Relaxed surfaces of PbSiO2Ca6 (Fm-3m)

Miller indices refer to the conventional cell with roughly a = 9.6 Å. A slab's termination, or an adsorbate's site, needn't be the most stable one. Unless it was free, the lattice is the bulk crystal's, which may come from another functional.

A (110) slab with N added as an adsorbate (18 Ca, 1 N, 6 O, 3 Pb and 3 Si atoms, net moment 0.7 μB), relaxed in RPBE with the first 22 atoms held:
31
Lattice="6.8717 0 0 0 9.718 0 0 0 25.3275" pbc="T T F"
Ca 5.662 2.621 6.727
Ca 1.21 7.097 6.727
Pb 0 0 7.879
Ca 3.436 0 7.913
O 3.73 2.469 8
Ca 3.436 4.859 8.046
O 3.142 7.249 8
Si 0 4.859 8.202
Ca 1.601 2.455 9.386
Ca 5.27 7.263 9.386
Ca 5.01 2.351 9.961
Ca 1.861 7.367 9.961
Ca 0 0 11.414
Si 3.436 0 11.414
O 0 2.392 11.414
Ca 0 4.859 11.414
Pb 3.436 4.859 11.414
O 0 7.326 11.414
Ca 1.861 2.351 12.867
Ca 5.01 7.367 12.867
Ca 5.27 2.455 13.442
Ca 1.601 7.263 13.442
Si 0.048 4.784 14.585
O 3.494 7.339 14.563
O 3.249 2.491 14.746
Ca 3.505 5.079 14.995
Ca 3.502 9.585 14.955
Pb 0.009 0.003 15.05
N 1.285 5.041 15.891
Ca 1.461 2.707 16.114
Ca 0.154 6.862 16.535

A (110) slab (18 Ca, 6 O, 3 Pb and 3 Si atoms), relaxed in RPBE with the first 22 atoms held:
30
Lattice="6.8717 0 0 0 9.718 0 0 0 25.3275" pbc="T T F"
Ca 5.662 2.621 6.727
Ca 1.21 7.097 6.727
Pb 0 0 7.879
Ca 3.436 0 7.913
O 3.73 2.469 8
Ca 3.436 4.859 8.046
O 3.142 7.249 8
Si 0 4.859 8.202
Ca 1.601 2.455 9.386
Ca 5.27 7.263 9.386
Ca 5.01 2.351 9.961
Ca 1.861 7.367 9.961
Ca 0 0 11.414
Si 3.436 0 11.414
O 0 2.392 11.414
Ca 0 4.859 11.414
Pb 3.436 4.859 11.414
O 0 7.326 11.414
Ca 1.861 2.351 12.867
Ca 5.01 7.367 12.867
Ca 5.27 2.455 13.442
Ca 1.601 7.263 13.442
Si 0.004 4.857 14.624
O 3.147 2.468 14.823
Ca 3.433 4.859 14.775
O 3.73 7.247 14.824
Ca 3.438 0 14.909
Pb 0 9.716 14.955
Ca 1.204 2.617 16.098
Ca 5.667 7.09 16.095
